Relaxed point defects in Zn11Ir2 (I-43m)

Each is one defect in a periodic cell, named by the atoms that it adds and removes. Nearby atoms may have rearranged, and its site needn't be the most stable one. Unless it was free, the lattice is the bulk crystal's, which may come from another functional.

One interstitial H atom (HIr8Zn44), relaxed in r2SCAN with the lattice free:
53
Lattice="-9.0326 0.0018 -0.0018 0.0018 -9.0326 0.0018 0.0018 -0.0018 9.0326" pbc="T T T"
Zn -6.218 -6.259 0.342
Zn -2.758 -2.798 0.342
Zn -8.03 -8.09 0.947
Zn -0.927 -0.986 0.947
Zn -4.512 -4.505 1.263
Ir -1.547 -7.47 1.503
Ir -7.434 -1.582 1.543
Zn -4.118 -7.321 1.706
Zn -1.696 -4.898 1.706
Zn -7.293 -4.155 1.684
Zn -4.861 -1.723 1.684
Zn -6.221 -8.668 2.756
Zn -8.635 -6.259 2.759
Zn -0.349 -2.795 2.756
Zn -2.758 -0.381 2.759
Ir -6.07 -6.095 2.907
Ir -2.922 -2.947 2.907
Zn -9.017 -9.03 3.193
Zn -3.564 -5.453 3.521
Zn -5.468 -3.549 3.509
Zn -1.727 -7.29 4.062
Zn -7.293 -1.723 4.116
Zn -4.512 -7.727 4.465
Zn -7.714 -4.505 4.465
Zn -1.289 -4.504 4.465
Zn -4.512 -1.303 4.465
Zn -7.271 -7.321 4.859
Zn -1.696 -1.746 4.859
Zn -5.456 -5.453 5.413
Zn -3.564 -3.561 5.413
Zn -9.001 -0.016 5.78
Zn -2.847 -8.743 6.13
Zn -0.273 -6.169 6.13
Ir -2.919 -6.097 6.058
Ir -6.07 -2.947 6.055
Zn -8.635 -2.798 6.219
Zn -6.218 -0.381 6.219
H -1.98 -7.036 6.997
Zn -4.915 -7.29 7.25
Zn -7.271 -4.898 7.281
Zn -1.727 -4.102 7.25
Zn -4.118 -1.746 7.281
Ir -7.474 -7.47 7.43
Ir -1.547 -1.543 7.43
Zn -4.512 -4.504 7.688
Zn -0.857 -8.159 8.12
Zn -8.03 -0.986 8.05
Zn -6.221 -2.795 8.628
Zn -2.847 -6.169 8.704
Zn -5.782 -9.032 8.992
Zn -8.999 -5.821 9.009
Zn -9.017 -3.232 8.99
Zn -3.195 -0.017 9.009
